Relaxed structures: Im-3m Na(110) on P63/mmc Pm(0001)

11 cells of Na(110) on 12 of Pm(0001), with [1-15] along [1-210]; the film is strained by +4.4% and −2.1% in the plane and −0.1% along its normal. The learned potential PET-MAD placed the film on the substrate, for up to three pairs of terminations. DFT then relaxed up to 6 Å on each side of the interface, with the rest of the substrate held and the rest of the film rigid, and the same atoms of each slab alone.

The strained slab of Im-3m Na(110) alone (Na44), relaxed in r2SCAN+rVV10:
44
Lattice="-5.4907 -9.5102 0 10.9814 -6.3401 0 0 0 22.4" pbc="T T F"
Na 5.388 -13.818 6.804
Na 2.885 -11.227 6.8
Na -3.1 -10.075 6.815
Na 6.377 -9.784 6.804
Na 0.395 -8.636 6.808
Na 3.879 -7.191 6.795
Na -2.104 -6.032 6.803
Na 7.38 -5.747 6.801
Na 1.397 -4.593 6.824
Na 4.883 -3.16 6.806
Na -1.1 -1.995 6.808
Na 2.385 -13.249 9.701
Na 5.882 -11.806 9.705
Na -0.092 -10.66 9.704
Na 3.391 -9.216 9.699
Na -2.597 -8.053 9.705
Na 6.883 -7.771 9.705
Na 0.905 -6.628 9.708
Na 10.377 -6.325 9.706
Na 4.385 -5.189 9.699
Na -1.595 -4.028 9.708
Na 1.9 -2.576 9.718
Na 5.386 -13.823 12.653
Na 2.89 -11.229 12.653
Na -3.1 -10.076 12.653
Na 6.384 -9.788 12.653
Na 0.394 -8.635 12.653
Na 3.888 -7.194 12.653
Na -2.102 -6.042 12.653
Na 7.382 -5.753 12.653
Na 1.392 -4.601 12.653
Na 4.886 -3.16 12.653
Na -1.103 -2.007 12.653
Na 2.391 -13.242 15.605
Na 5.885 -11.801 15.605
Na -0.105 -10.649 15.605
Na 3.389 -9.207 15.605
Na -2.601 -8.055 15.605
Na 6.883 -7.767 15.605
Na 0.893 -6.614 15.605
Na 10.377 -6.326 15.605
Na 4.387 -5.173 15.605
Na -1.602 -4.02 15.605
Na 1.892 -2.579 15.605
